Relaxed point defects in MoAl3O6 (R3)

Each is one defect in a periodic cell, named by the atoms that it adds and removes. Nearby atoms may have rearranged, and its site needn't be the most stable one. Unless it was free, the lattice is the bulk crystal's, which may come from another functional.

One Mo vacancy (Al36Mo11O72, net moment 4 μB), relaxed in r2SCAN+U:
119
Lattice="-4.9418 -2.8532 -8.8961 2.4709 12.8393 13.3441 7.4128 7.1329 -4.448" pbc="T T T"
Al 2.508 4.274 -11.156
O -0.743 1.445 -10.044
Al 0.278 2.987 -9.158
Al 2.468 6.81 -9.164
O -3.914 -1.602 -7.798
O -1.904 -0.097 -7.772
O 0.482 4.136 -7.761
O 3.334 6.033 -7.758
O 3.064 8.518 -7.649
Al 4.884 5.667 -7.027
Al -2.517 1.372 -6.885
Al -0.023 2.888 -6.464
Al 2.505 7.131 -6.499
O -3.305 0.053 -5.633
O -0.912 1.393 -5.628
O 1.715 2.821 -5.621
O -0.838 4.338 -5.56
O 1.576 5.689 -5.61
O 4.184 7.053 -5.543
O 3.982 9.97 -5.537
Al 2.457 4.296 -4.728
Al 4.927 8.563 -4.704
Mo -2.516 1.405 -4.16
Mo -0.011 5.719 -4.19
Mo 4.997 5.688 -4.174
Mo 2.464 10.08 -4.138
O 5.689 7.326 -3.354
O -1.426 -0.187 -3.313
O 0.559 1.326 -3.322
O -1.662 3.119 -3.268
O 1.053 4.143 -3.303
O 3.096 5.618 -3.312
O 0.856 7.414 -3.291
O 3.458 8.464 -3.288
O 5.513 9.843 -3.334
O 3.393 11.53 -3.259
Al -0.012 2.868 -2.497
Al 2.468 7.136 -2.495
Al 5.023 11.375 -2.448
Al -2.506 4.328 -1.979
Al 2.503 4.28 -1.995
Al 0.003 8.556 -1.992
Al 4.929 8.569 -1.998
O 6.58 8.464 -1.286
O -0.848 1.487 -1.172
O 1.582 2.825 -1.181
O -0.783 4.248 -1.163
O 1.664 5.776 -1.151
O -0.872 7.1 -1.158
O 3.998 7.114 -1.151
O 6.531 11.319 -1.168
O 4.197 12.79 -1.186
O 1.741 8.475 -1.114
O 4.134 10.028 -1.128
O 1.62 11.377 -1.123
Al -0.008 5.686 -0.262
Al 4.983 14.262 -0.299
Al 2.489 9.985 -0.222
Mo -0.001 2.83 0.256
Mo 2.505 7.071 0.299
Mo 4.972 11.394 0.264
O 3.434 14.104 1.044
O 0.836 4.548 1.149
O 0.679 7.063 1.089
O -1.602 8.823 1.126
O 1.057 9.832 1.144
O 5.995 9.818 1.132
O 5.772 13.127 1.131
O 5.507 15.579 1.105
O -1.4 5.557 1.152
O 3.358 5.601 1.226
O 3.315 8.781 1.16
O 3.073 11.288 1.159
Al 5.007 8.511 1.916
Al 0.008 8.579 1.97
Al 2.458 12.814 1.974
Al 7.387 12.878 1.971
Al 4.957 14.291 2.423
Al -0.002 5.647 2.486
Al 2.484 9.978 2.46
O -0.789 7.194 3.247
O -0.759 9.948 3.25
O 4.157 15.727 3.152
O 6.541 17.156 3.183
O 1.661 5.666 3.33
O 1.592 8.527 3.288
O 4.18 9.967 3.285
O 1.648 11.504 3.264
O 6.607 11.556 3.341
O 4.055 12.83 3.256
O 6.644 14.246 3.29
Al 2.457 7.126 4.224
Al -0.014 11.414 4.176
Al 4.926 11.418 4.172
Al 7.177 15.867 4.179
Mo -0.008 8.581 4.711
Mo 2.457 12.88 4.696
O 0.879 10.28 5.537
O 1.026 7.005 5.62
O 3.039 8.47 5.611
O 3.54 11.288 5.583
O 5.59 12.751 5.59
O 3.3 14.559 5.575
O 6.07 15.473 5.598
O 7.995 16.97 5.583
Al 2.466 10.02 6.403
Al 4.934 14.37 6.375
Al -0.007 11.402 6.852
Al 7.414 15.67 6.871
O 1.724 11.374 7.703
O 4.136 12.918 7.709
O 9.007 18.497 7.734
O 1.597 8.637 7.763
O 6.616 17.253 7.758
Al 2.466 12.845 8.617
Mo 2.459 9.972 9.146
Mo 4.944 14.268 9.151
O 5.797 15.972 10.037
Al 2.458 12.834 11.322
